Relaxed point defects in N5Ti4Nb (P63/mmc)

Each is one defect in a periodic cell, named by the atoms that it adds and removes. Nearby atoms may have rearranged, and its site needn't be the most stable one. Unless it was free, the lattice is the bulk crystal's, which may come from another functional.

One interstitial H atom (HN30Nb6Ti24), relaxed in r2SCAN with the lattice free:
61
Lattice="-4.4922 -2.5936 0 4.4922 -2.5936 0 0 0 25.1346" pbc="T T T"
Ti -2.993 -3.457 1.233
Ti 0.001 -3.457 1.233
Ti -1.497 -0.864 1.233
N -1.494 -4.323 2.433
N -2.996 -1.729 2.433
N 0.001 -1.726 2.433
Ti -4.491 -2.593 3.596
Ti -1.496 -2.593 3.584
Ti 1.499 -2.593 3.584
N -2.984 -3.462 4.904
N 0.001 -3.446 4.904
N -1.505 -0.869 4.904
Nb -1.538 -4.298 6.283
H -4.491 -2.593 6.283
Nb 0.001 -1.776 6.283
Nb -2.952 -1.704 6.283
N -2.984 -3.462 7.663
N 0.001 -3.446 7.663
N -1.505 -0.869 7.663
Ti -4.491 -2.593 8.971
Ti -1.496 -2.593 8.983
Ti 1.499 -2.593 8.983
N -1.494 -4.323 10.134
N -2.996 -1.729 10.134
N 0.001 -1.726 10.134
Ti -2.993 -3.457 11.334
Ti 0.001 -3.457 11.334
Ti -1.497 -0.864 11.334
N -4.491 -2.593 12.584
N -1.496 -2.593 12.584
N 1.499 -2.593 12.584
Ti -1.496 -4.321 13.831
Ti -2.993 -1.728 13.831
Ti 0.001 -1.728 13.831
N -2.994 -3.457 15.039
N 0.001 -3.458 15.039
N -1.496 -0.863 15.039
Ti -4.491 -2.593 16.209
Ti -1.496 -2.593 16.207
Ti 1.499 -2.593 16.207
N -1.496 -4.322 17.488
N -2.994 -1.728 17.488
N 0.001 -1.728 17.488
Nb -2.994 -3.457 18.851
Nb 0.001 -3.457 18.851
Nb -1.496 -0.863 18.851
N -1.496 -4.322 20.214
N -2.994 -1.728 20.214
N 0.001 -1.728 20.214
Ti -4.491 -2.593 21.492
Ti -1.496 -2.593 21.494
Ti 1.499 -2.593 21.494
N -2.994 -3.457 22.663
N 0.001 -3.458 22.663
N -1.496 -0.863 22.663
Ti -1.496 -4.321 23.871
Ti -2.993 -1.728 23.871
Ti 0.001 -1.728 23.871
N -4.491 -2.593 25.118
N -1.496 -2.593 25.118
N 1.499 -2.593 25.118
